Relaxed point defects in CdHgTe2 (I-42d)

Each is one defect in a periodic cell, named by the atoms that it adds and removes. Nearby atoms may have rearranged, and its site needn't be the most stable one. Unless it was free, the lattice is the bulk crystal's, which may come from another functional.

Te in place of one Cd atom (Cd11Hg12Te25, charge +1, atomic moments summing to 0.6 μB), relaxed in r2SCAN+rVV10:
48
Lattice="3.2587 -9.7762 -6.5282 3.2587 9.7762 -6.5282 9.7762 -3.2587 6.5282" pbc="T T T"
Cd 6.587 -3.256 -9.767
Hg 9.715 0.038 -9.802
Te 4.931 -4.875 -8.146
Te 8.156 -1.608 -8.143
Te 4.946 1.685 -8.119
Cd 9.77 -3.28 -6.561
Cd 3.28 -3.24 -6.563
Hg 6.53 -6.515 -6.468
Hg 6.532 0.005 -6.48
Hg 12.904 0.183 -6.387
Hg 6.661 6.364 -6.396
Te 4.839 -8.218 -4.992
Te 8.155 -4.863 -4.89
Te 4.899 -1.64 -4.902
Te 11.368 -1.63 -4.912
Te 8.16 1.656 -4.891
Te 4.872 4.858 -4.878
Te 14.479 -4.97 -4.726
Cd 3.309 -6.561 -3.323
Cd 9.792 -6.494 -3.297
Cd 9.779 0.025 -3.277
Cd 3.334 0.079 -3.329
Hg 6.536 -3.225 -3.23
Hg 6.544 3.269 -3.225
Hg 12.954 -3.073 -3.104
Te 11.252 -11.217 -1.685
Te 8.128 -8.106 -1.679
Te 4.926 -4.931 -1.672
Te 1.884 -1.776 -1.714
Te 11.398 -4.89 -1.629
Te 8.18 -1.617 -1.632
Te 11.422 1.644 -1.641
Te 4.897 1.653 -1.62
Te 8.183 4.911 -1.635
Te 12.649 6.105 -0.39
Cd 6.536 -6.514 0.004
Hg 9.767 -3.27 0.015
Cd 6.502 -0.027 -0.048
Cd 13.017 0.009 -0.006
Hg 9.706 3.178 -0.017
Te 11.465 -8.131 1.63
Te 4.88 -1.595 1.632
Te 11.399 -1.624 1.619
Te 8.099 1.581 1.637
Te 8.162 -4.898 1.651
Cd 6.514 -3.241 3.211
Hg 9.813 -6.521 3.264
Hg 9.848 0.062 3.255

Hg in place of one Te atom (Cd12Hg13Te23, charge +2), relaxed in r2SCAN+rVV10:
48
Lattice="3.2587 -9.7762 -6.5282 3.2587 9.7762 -6.5282 9.7762 -3.2587 6.5282" pbc="T T T"
Cd 6.523 -3.301 -9.856
Cd 6.311 3.484 -9.596
Hg 10.053 -0.337 -9.448
Te 4.83 -4.87 -8.2
Te 4.897 1.57 -8.193
Te 8.061 -1.679 -8.125
Hg 6.812 -6.189 -6.815
Cd 9.739 -3.301 -6.511
Hg 12.976 -0.032 -6.462
Hg 6.541 0.068 -6.457
Cd 9.756 3.253 -6.515
Hg 6.473 6.457 -6.473
Hg 4.919 -8.173 -4.892
Te 14.675 -4.857 -4.859
Te 4.876 -1.608 -4.925
Te 11.344 -1.647 -4.893
Te 8.163 1.654 -4.864
Te 4.876 4.821 -4.893
Te 8.133 -4.882 -4.791
Cd 9.839 -6.562 -3.298
Hg 12.954 -3.258 -3.258
Cd 3.245 0.017 -3.322
Cd 9.776 0.012 -3.256
Hg 6.482 -3.143 -3.238
Hg 6.541 3.27 -3.211
Te 11.369 -11.351 -1.662
Te 1.693 -1.656 -1.657
Te 8.163 -8.109 -1.623
Te 4.925 -4.865 -1.631
Te 11.372 -4.894 -1.631
Te 8.157 -1.611 -1.622
Te 4.884 1.585 -1.637
Te 11.418 1.634 -1.644
Te 8.152 4.919 -1.623
Cd 12.804 6.285 -0.285
Cd 13.05 -0.011 -0.064
Cd 13.036 -6.469 -0.022
Hg 9.76 -3.254 0.018
Cd 6.576 0.04 0.004
Hg 9.818 3.298 -0.024
Te 11.409 -8.135 1.568
Te 8.131 -4.888 1.623
Te 4.882 -1.613 1.558
Te 11.429 -1.629 1.577
Te 8.205 1.642 1.607
Hg 9.756 -6.513 3.25
Cd 6.502 -3.249 3.224
Hg 9.801 -0.05 3.203

Hg in place of one Te atom (Cd12Hg13Te23, charge -2), relaxed in r2SCAN+rVV10:
48
Lattice="3.2587 -9.7762 -6.5282 3.2587 9.7762 -6.5282 9.7762 -3.2587 6.5282" pbc="T T T"
Cd 6.603 -3.277 -9.81
Hg 8.63 1.084 -9.521
Te 8.313 -1.679 -8.264
Te 5.026 -4.93 -8.209
Te 4.998 1.601 -8.189
Cd 3.34 -3.347 -6.603
Cd 9.786 -3.344 -6.559
Hg 6.592 -0.232 -6.589
Cd 3.341 3.223 -6.58
Hg 5.612 -8.898 -6.002
Hg 5.303 -6.014 -5.331
Te 8.207 -5.041 -5.005
Te 11.423 -1.67 -4.951
Te 8.156 1.593 -4.98
Te 14.743 -4.882 -4.932
Te 4.948 -1.742 -4.867
Te 4.962 4.858 -4.939
Hg 13.038 3.088 -3.416
Cd 9.821 -6.531 -3.251
Hg 6.742 -3.396 -3.271
Hg 13.072 -3.222 -3.262
Cd 9.784 -0.018 -3.342
Cd 3.563 -6.531 -3.189
Cd 3.413 -0.007 -3.235
Hg 6.464 3.106 -3.217
Te 1.744 -1.865 -1.808
Te 11.462 -11.423 -1.698
Te 8.178 -8.252 -1.746
Te 11.426 1.572 -1.66
Te 8.188 4.855 -1.715
Te 11.476 -4.905 -1.631
Te 8.201 -1.611 -1.616
Te 5.01 -4.785 -1.467
Te 4.759 1.718 -1.471
Cd 12.969 6.22 -0.36
Hg 9.785 -9.752 -0.035
Cd 6.675 -6.593 -0.049
Hg 9.848 -3.247 0.02
Cd 6.43 -0.05 -0.047
Hg 9.798 3.265 -0.018
Hg 3.435 -3.095 0.215
Te 11.517 -8.29 1.62
Te 8.172 -4.877 1.636
Te 11.513 -1.649 1.639
Te 8.154 1.604 1.564
Te 4.791 -1.337 1.861
Cd 6.463 -3.179 3.165
Hg 9.855 0.085 3.234

Hg in place of one Te atom (Cd12Hg13Te23, charge -4), relaxed in r2SCAN+rVV10:
48
Lattice="3.2587 -9.7762 -6.5282 3.2587 9.7762 -6.5282 9.7762 -3.2587 6.5282" pbc="T T T"
Cd 6.508 -3.275 -9.683
Te 8.288 -1.614 -8.25
Te 5.02 -4.992 -8.055
Te 5.043 1.775 -8.111
Cd 3.45 9.358 -6.716
Cd 3.365 -3.244 -6.627
Hg 6.591 -0.124 -6.611
Cd 9.819 -3.203 -6.54
Cd 3.258 3.219 -6.518
Hg 6.673 6.516 -6.319
Hg 5.915 -6.821 -5.567
Te 8.28 -4.892 -4.952
Te 11.55 -1.557 -4.983
Hg 3.48 -8.257 -4.932
Te 14.625 -5.052 -4.938
Te 4.955 -1.638 -4.866
Te 8.17 1.627 -4.935
Te 4.878 4.861 -4.863
Hg 5.952 -9.246 -3.854
Cd 9.868 0.011 -3.368
Cd 3.494 -6.172 -3.301
Hg 6.731 -3.279 -3.293
Hg 13.291 -3.085 -3.338
Hg 12.891 3.303 -3.325
Cd 9.769 -6.468 -3.172
Cd 3.39 0.068 -3.226
Hg 6.429 3.101 -3.156
Te 8.178 -8.327 -1.776
Te 1.845 -1.879 -1.812
Te 11.495 -11.583 -1.684
Te 11.559 -4.801 -1.711
Te 8.147 4.897 -1.695
Te 8.246 -1.544 -1.625
Te 11.389 1.636 -1.609
Te 5.088 -4.809 -1.513
Te 4.684 1.774 -1.418
Hg 10.019 -9.674 -0.133
Cd 6.672 -6.704 -0.111
Cd 6.389 -0.03 -0.107
Hg 9.902 -3.26 -0.01
Hg 9.591 3.192 0.053
Te 8.096 -4.85 1.503
Te 11.418 -7.953 1.615
Te 11.415 -1.611 1.705
Te 4.896 -1.503 1.747
Te 8.013 1.541 1.657
Cd 6.502 -3.22 3.179
Hg 9.753 0.106 3.398

Hg in place of one Te atom (Cd12Hg13Te23, charge +1, atomic moments summing to 0.5 μB), relaxed in r2SCAN+rVV10:
48
Lattice="3.2587 -9.7762 -6.5282 3.2587 9.7762 -6.5282 9.7762 -3.2587 6.5282" pbc="T T T"
Cd 6.55 -3.273 -9.882
Cd 6.392 3.408 -9.567
Hg 9.712 -0.083 -9.545
Te 4.839 -4.813 -8.262
Te 4.899 1.55 -8.161
Te 8.058 -1.736 -8.074
Hg 6.393 -6.508 -6.653
Cd 9.752 -3.35 -6.502
Hg 6.536 0.002 -6.43
Hg 13.003 -0.013 -6.44
Hg 6.579 6.512 -6.436
Te 8.087 -4.975 -4.914
Te 14.698 -4.828 -4.894
Te 4.872 -1.657 -4.894
Te 11.346 -1.655 -4.9
Te 8.176 1.649 -4.89
Te 4.907 4.853 -4.925
Hg 5.004 -8.155 -4.814
Cd 9.791 -6.53 -3.309
Hg 12.965 -3.257 -3.263
Hg 6.576 -3.24 -3.295
Cd 3.293 0.04 -3.316
Cd 9.774 0.009 -3.258
Hg 6.548 3.274 -3.235
Te 11.397 -11.318 -1.666
Te 4.886 1.641 -1.652
Te 8.191 -8.147 -1.626
Te 4.967 -4.87 -1.611
Te 11.367 -4.894 -1.64
Te 1.736 -1.648 -1.648
Te 8.148 -1.618 -1.63
Te 11.429 1.633 -1.649
Te 8.177 4.926 -1.649
Cd 12.849 6.321 -0.311
Cd 6.571 -6.536 0.014
Cd 13.039 -6.483 -0.049
Hg 9.769 -3.241 0.016
Cd 6.516 0.019 -0.038
Cd 13.054 -0.009 -0.047
Hg 9.816 3.301 -0.02
Te 11.47 -8.163 1.613
Te 11.426 -1.617 1.598
Te 8.154 1.658 1.564
Te 8.158 -4.876 1.654
Te 4.853 -1.525 1.651
Cd 6.51 -3.2 3.224
Hg 9.785 0.037 3.18
Hg 9.808 -6.519 3.268

Hg in place of one Te atom (Cd12Hg13Te23, charge -1, atomic moments summing to 0.6 μB), relaxed in r2SCAN+rVV10:
48
Lattice="3.2587 -9.7762 -6.5282 3.2587 9.7762 -6.5282 9.7762 -3.2587 6.5282" pbc="T T T"
Cd 6.61 -3.318 -9.746
Hg 8.734 1.124 -9.611
Te 8.271 -1.581 -8.295
Te 5.014 1.622 -8.224
Te 4.985 -4.951 -8.087
Cd 9.751 -3.306 -6.626
Hg 6.559 -0.175 -6.557
Cd 3.348 3.23 -6.591
Hg 5.669 -8.993 -6.142
Hg 5.511 -6.147 -5.372
Te 8.16 1.608 -4.976
Te 8.171 -4.964 -4.941
Te 14.738 -4.939 -4.89
Te 4.928 -1.719 -4.869
Te 11.392 -1.696 -4.949
Te 4.944 4.857 -4.919
Hg 13.058 3.073 -3.377
Cd 3.562 -6.554 -3.267
Cd 9.8 -6.555 -3.256
Hg 13.089 -3.224 -3.28
Cd 9.781 -0.014 -3.349
Hg 6.682 -3.305 -3.202
Cd 3.419 0.028 -3.234
Hg 6.495 3.133 -3.229
Te 1.744 -1.845 -1.808
Te 11.462 -11.453 -1.695
Te 8.161 -8.256 -1.725
Te 11.439 -4.872 -1.662
Te 11.417 1.57 -1.661
Te 8.186 4.863 -1.702
Te 8.217 -1.588 -1.591
Te 4.971 -4.816 -1.506
Te 4.798 1.738 -1.476
Cd 12.929 6.179 -0.328
Cd 13.057 -6.529 -0.074
Hg 9.785 -9.814 -0.029
Cd 6.661 -6.568 -0.045
Hg 9.847 -3.241 0.046
Cd 6.438 -0.044 -0.031
Hg 9.783 3.252 -0.011
Hg 3.416 -3.131 0.198
Te 11.539 -8.301 1.59
Te 8.193 -4.898 1.645
Te 11.516 -1.628 1.643
Te 8.163 1.594 1.598
Te 4.781 -1.365 1.835
Cd 6.466 -3.197 3.149
Hg 9.864 0.06 3.268

Hg in place of one Te atom (Cd12Hg13Te23, charge -3, atomic moments summing to 0.6 μB), relaxed in r2SCAN+rVV10:
48
Lattice="3.2587 -9.7762 -6.5282 3.2587 9.7762 -6.5282 9.7762 -3.2587 6.5282" pbc="T T T"
Cd 6.563 -3.333 -9.72
Te 8.336 -1.593 -8.389
Te 5.162 1.694 -8.284
Te 5.03 -5.017 -8.082
Cd 9.746 -3.283 -6.68
Hg 6.637 -0.224 -6.653
Cd 3.355 3.165 -6.671
Cd 3.353 -3.301 -6.625
Hg 6.567 6.575 -6.326
Hg 5.543 -6.134 -5.234
Te 8.309 -4.956 -4.961
Te 11.439 -1.708 -4.969
Hg 3.856 -8.593 -4.864
Te 14.552 -5.195 -4.943
Te 4.968 -1.683 -4.885
Te 8.126 1.589 -4.943
Te 4.877 4.791 -4.916
Hg 6.31 -8.782 -3.531
Hg 13.283 -3.184 -3.382
Cd 9.844 -0.004 -3.381
Cd 3.509 -6.177 -3.278
Hg 6.758 -3.302 -3.287
Cd 9.922 -6.436 -3.204
Cd 3.429 0.048 -3.247
Hg 6.377 3.058 -3.156
Te 11.389 -11.476 -1.779
Te 8.152 4.848 -1.759
Te 11.596 -4.772 -1.657
Te 1.742 -1.686 -1.69
Te 11.451 1.599 -1.69
Te 8.231 -1.538 -1.613
Te 8.4 -8.108 -1.534
Te 5.073 -4.748 -1.452
Te 4.648 1.75 -1.392
Cd 12.738 6.121 -0.3
Cd 6.335 -0.066 -0.095
Hg 9.569 3.058 -0.084
Hg 9.924 -9.861 0.033
Cd 6.625 -6.615 0.007
Hg 9.87 -3.229 -0.011
Te 11.432 -8.062 1.631
Te 8.149 -4.819 1.589
Te 11.523 -1.628 1.615
Te 8.021 1.497 1.632
Te 4.748 -1.425 1.77
Cd 6.408 -3.193 3.099
Hg 9.76 -6.447 3.234
Hg 9.863 0.068 3.268

Cd in place of one Te atom (Cd13Hg12Te23, charge +2), relaxed in r2SCAN+rVV10:
48
Lattice="3.2587 -9.7762 -6.5282 3.2587 9.7762 -6.5282 9.7762 -3.2587 6.5282" pbc="T T T"
Cd 6.522 -3.296 -9.866
Hg 10.04 -0.304 -9.465
Cd 6.202 3.595 -9.45
Te 4.848 -4.884 -8.212
Te 4.873 1.558 -8.168
Te 8.078 -1.686 -8.138
Hg 6.76 -6.251 -6.773
Cd 3.294 -3.221 -6.556
Cd 9.731 -3.313 -6.506
Hg 12.995 -0.083 -6.45
Hg 6.574 0.067 -6.475
Cd 9.767 3.23 -6.535
Hg 6.473 6.496 -6.479
Cd 5.555 -8.735 -5.467
Te 14.691 -4.855 -4.885
Te 11.338 -1.664 -4.884
Te 4.888 -1.596 -4.939
Te 8.186 1.64 -4.865
Te 4.879 4.834 -4.908
Te 8.127 -4.906 -4.799
Cd 9.843 -6.57 -3.299
Hg 12.969 -3.28 -3.279
Hg 6.484 -3.144 -3.27
Cd 3.254 0.004 -3.306
Hg 6.578 3.308 -3.26
Cd 9.787 0.003 -3.232
Te 1.663 -1.7 -1.712
Te 4.923 1.598 -1.67
Te 11.39 -11.389 -1.64
Te 8.198 -8.132 -1.611
Te 11.393 -4.914 -1.638
Te 4.945 -4.841 -1.608
Te 8.165 -1.635 -1.625
Te 11.437 1.626 -1.641
Te 8.159 4.913 -1.609
Cd 12.917 6.345 -0.214
Hg 9.786 -3.272 0.002
Cd 6.593 0.038 -0.017
Cd 13.026 -0.037 -0.027
Hg 9.834 3.287 -0.025
Te 11.43 -8.158 1.542
Te 8.124 -4.886 1.602
Te 4.918 -1.622 1.565
Te 11.411 -1.647 1.608
Te 8.21 1.639 1.602
Hg 9.728 -6.562 3.17
Cd 6.523 -3.274 3.247
Hg 9.773 -0.054 3.223

Cd in place of one Te atom (Cd13Hg12Te23, charge -2), loosely relaxed in r2SCAN+rVV10:
48
Lattice="3.2587 -9.7762 -6.5282 3.2587 9.7762 -6.5282 9.7762 -3.2587 6.5282" pbc="T T T"
Cd 6.487 -3.311 -9.786
Cd 6.66 3.105 -9.549
Te 8.215 -1.536 -8.421
Te 5.099 -5.034 -8.057
Te 4.805 1.539 -8.114
Cd 9.8 -3.135 -6.771
Cd 3.433 -3.375 -6.563
Hg 6.521 -0.234 -6.617
Hg 6.688 -6.741 -5.81
Cd 4.583 -8.29 -5.338
Te 8.174 1.582 -5.079
Te 11.438 -1.634 -4.983
Te 4.875 4.882 -4.966
Te 14.531 -5.066 -4.949
Te 8.435 -4.672 -4.853
Te 4.912 -1.688 -4.825
Cd 9.779 -0.004 -3.382
Hg 6.498 3.127 -3.383
Cd 9.89 -6.477 -3.263
Hg 13.007 -3.315 -3.327
Hg 6.613 -3.3 -3.195
Cd 3.313 0.023 -3.217
Hg 5.644 -8.355 -2.722
Te 11.305 -11.493 -1.848
Te 8.119 4.879 -1.798
Te 1.586 -1.645 -1.682
Te 11.382 1.625 -1.718
Te 8.318 -8.158 -1.627
Te 8.23 -1.602 -1.605
Te 4.911 1.679 -1.61
Te 11.513 -4.941 -1.541
Te 4.919 -4.787 -1.5
Hg 9.59 3.182 -0.077
Cd 12.761 6.375 -0.111
Hg 9.949 -9.848 -0.012
Cd 6.677 -6.498 -0.038
Hg 9.838 -3.259 0.044
Cd 6.407 -0.112 -0.036
Cd 12.971 0.011 -0.03
Hg 3.282 -3.072 0.119
Te 8.088 1.522 1.613
Te 11.668 -8.351 1.67
Te 8.205 -4.896 1.684
Te 11.432 -1.61 1.679
Te 4.635 -1.318 1.767
Cd 6.326 -3.184 2.98
Hg 9.937 -6.659 3.204
Hg 9.822 0.095 3.382

Cd in place of one Te atom (Cd13Hg12Te23, charge -4), relaxed in r2SCAN+rVV10:
48
Lattice="3.2587 -9.7762 -6.5282 3.2587 9.7762 -6.5282 9.7762 -3.2587 6.5282" pbc="T T T"
Cd 6.484 -3.269 -9.704
Te 8.256 -1.559 -8.313
Te 4.969 1.75 -8.119
Te 5.031 -4.992 -8.045
Cd 3.389 -3.261 -6.592
Cd 9.811 -3.126 -6.625
Hg 6.575 -0.103 -6.625
Hg 6.617 6.523 -6.412
Hg 6.231 -6.668 -5.535
Cd 4.026 -8.208 -5.033
Te 11.528 -1.553 -4.982
Te 14.582 -5.025 -4.923
Te 4.958 -1.63 -4.86
Te 8.155 1.628 -4.944
Te 4.858 4.874 -4.879
Te 8.399 -4.74 -4.843
Hg 6.241 -9.305 -3.905
Cd 3.373 -6.312 -3.354
Cd 9.837 0.001 -3.372
Hg 13.19 -3.128 -3.298
Hg 12.895 3.27 -3.309
Hg 6.636 -3.287 -3.22
Cd 3.354 0.025 -3.209
Hg 6.401 3.106 -3.192
Cd 9.797 -6.483 -3.141
Te 1.728 -1.821 -1.774
Te 11.433 -11.573 -1.691
Te 8.181 -8.308 -1.746
Te 8.113 4.878 -1.69
Te 4.977 -4.875 -1.571
Te 11.541 -4.822 -1.638
Te 8.233 -1.554 -1.621
Te 11.349 1.631 -1.607
Te 4.687 1.755 -1.446
Hg 9.999 -9.678 -0.105
Cd 6.616 -6.678 -0.135
Cd 6.404 -0.014 -0.113
Cd 13.096 6.184 -0.131
Hg 9.863 -3.246 0.024
Cd 12.997 -0.03 0.018
Hg 9.572 3.191 0.068
Te 8.09 -4.898 1.494
Te 11.408 -7.961 1.615
Te 4.959 -1.607 1.673
Te 11.406 -1.618 1.723
Te 8.012 1.53 1.683
Cd 6.51 -3.299 3.19
Hg 9.765 0.086 3.424

Cd in place of one Te atom (Cd13Hg12Te23, charge +1, atomic moments summing to 0.5 μB), loosely relaxed in r2SCAN+rVV10:
48
Lattice="3.2587 -9.7762 -6.5282 3.2587 9.7762 -6.5282 9.7762 -3.2587 6.5282" pbc="T T T"
Cd 6.59 -3.258 -9.874
Hg 9.529 0.05 -9.701
Cd 6.339 3.479 -9.501
Te 4.83 -4.796 -8.297
Te 4.946 1.512 -8.158
Te 8.149 -1.769 -8.076
Hg 6.408 -6.446 -6.708
Cd 3.284 -3.218 -6.563
Cd 3.31 3.206 -6.571
Cd 9.795 -3.401 -6.486
Hg 6.62 -0.06 -6.454
Hg 12.983 -0.071 -6.474
Cd 5.045 -8.261 -5.121
Te 8.095 -5.014 -4.907
Te 14.731 -4.833 -4.905
Te 11.352 -1.673 -4.877
Te 4.886 -1.637 -4.894
Te 8.191 1.637 -4.89
Te 4.927 4.855 -4.94
Cd 9.782 -6.586 -3.274
Hg 12.996 -3.276 -3.278
Hg 6.582 -3.238 -3.332
Cd 3.296 0.028 -3.278
Hg 6.559 3.279 -3.26
Cd 9.788 0.011 -3.241
Te 11.428 -11.355 -1.664
Te 11.386 -4.916 -1.658
Te 8.169 -8.224 -1.648
Te 5.018 -4.883 -1.613
Te 1.763 -1.706 -1.65
Te 8.165 -1.642 -1.639
Te 4.917 1.643 -1.645
Te 11.484 1.613 -1.65
Te 8.217 4.884 -1.642
Cd 12.921 6.327 -0.295
Cd 6.61 -6.581 0.003
Hg 9.796 -3.267 -0.003
Cd 6.53 -0.015 -0.031
Hg 9.856 3.257 -0.015
Hg 3.405 -3.268 0.117
Te 11.481 -8.206 1.564
Te 8.179 -4.894 1.639
Te 11.441 -1.643 1.604
Te 8.167 1.649 1.568
Te 4.892 -1.527 1.696
Hg 9.831 -6.551 3.216
Cd 6.534 -3.237 3.226
Hg 9.782 0.002 3.168

Cd in place of one Te atom (Cd13Hg12Te23, charge -1, atomic moments summing to 0.5 μB), relaxed in r2SCAN+rVV10:
48
Lattice="3.2587 -9.7762 -6.5282 3.2587 9.7762 -6.5282 9.7762 -3.2587 6.5282" pbc="T T T"
Cd 6.562 -3.217 -9.844
Cd 6.683 3.133 -9.538
Hg 8.797 1.253 -9.248
Te 8.259 -1.585 -8.308
Te 4.999 -4.872 -8.191
Te 4.842 1.529 -8.117
Cd 9.763 -3.263 -6.635
Hg 6.541 -0.21 -6.57
Cd 3.342 -3.345 -6.521
Hg 13.101 -0.043 -6.476
Hg 6.592 -6.607 -6.435
Cd 4.688 -8.202 -5.391
Te 14.615 -4.94 -4.958
Te 8.163 1.603 -5.031
Te 4.892 4.893 -4.962
Te 8.232 -4.86 -4.88
Te 11.385 -1.671 -4.93
Te 4.896 -1.692 -4.839
Hg 6.54 3.232 -3.356
Cd 9.816 -6.538 -3.256
Hg 12.998 -3.304 -3.287
Cd 3.293 0.02 -3.253
Cd 9.745 -0.005 -3.347
Hg 6.572 -3.3 -3.198
Te 11.337 -11.418 -1.762
Te 1.679 -1.698 -1.674
Te 4.997 1.599 -1.665
Te 11.397 1.591 -1.693
Te 8.161 4.896 -1.73
Te 8.238 -8.205 -1.628
Te 11.455 -4.958 -1.583
Te 8.206 -1.638 -1.605
Te 4.936 -4.815 -1.474
Cd 12.866 6.36 -0.228
Hg 9.707 3.216 -0.057
Cd 6.684 -6.512 -0.003
Hg 9.83 -3.287 0.038
Cd 6.458 -0.143 0.042
Cd 13.018 -0.012 -0.027
Hg 3.377 -3.085 0.186
Te 8.12 1.583 1.592
Te 11.628 -8.354 1.695
Te 8.205 -4.891 1.714
Te 11.428 -1.616 1.657
Te 4.666 -1.305 1.844
Cd 6.384 -3.159 3.069
Hg 9.896 -6.651 3.238
Hg 9.802 0.072 3.308
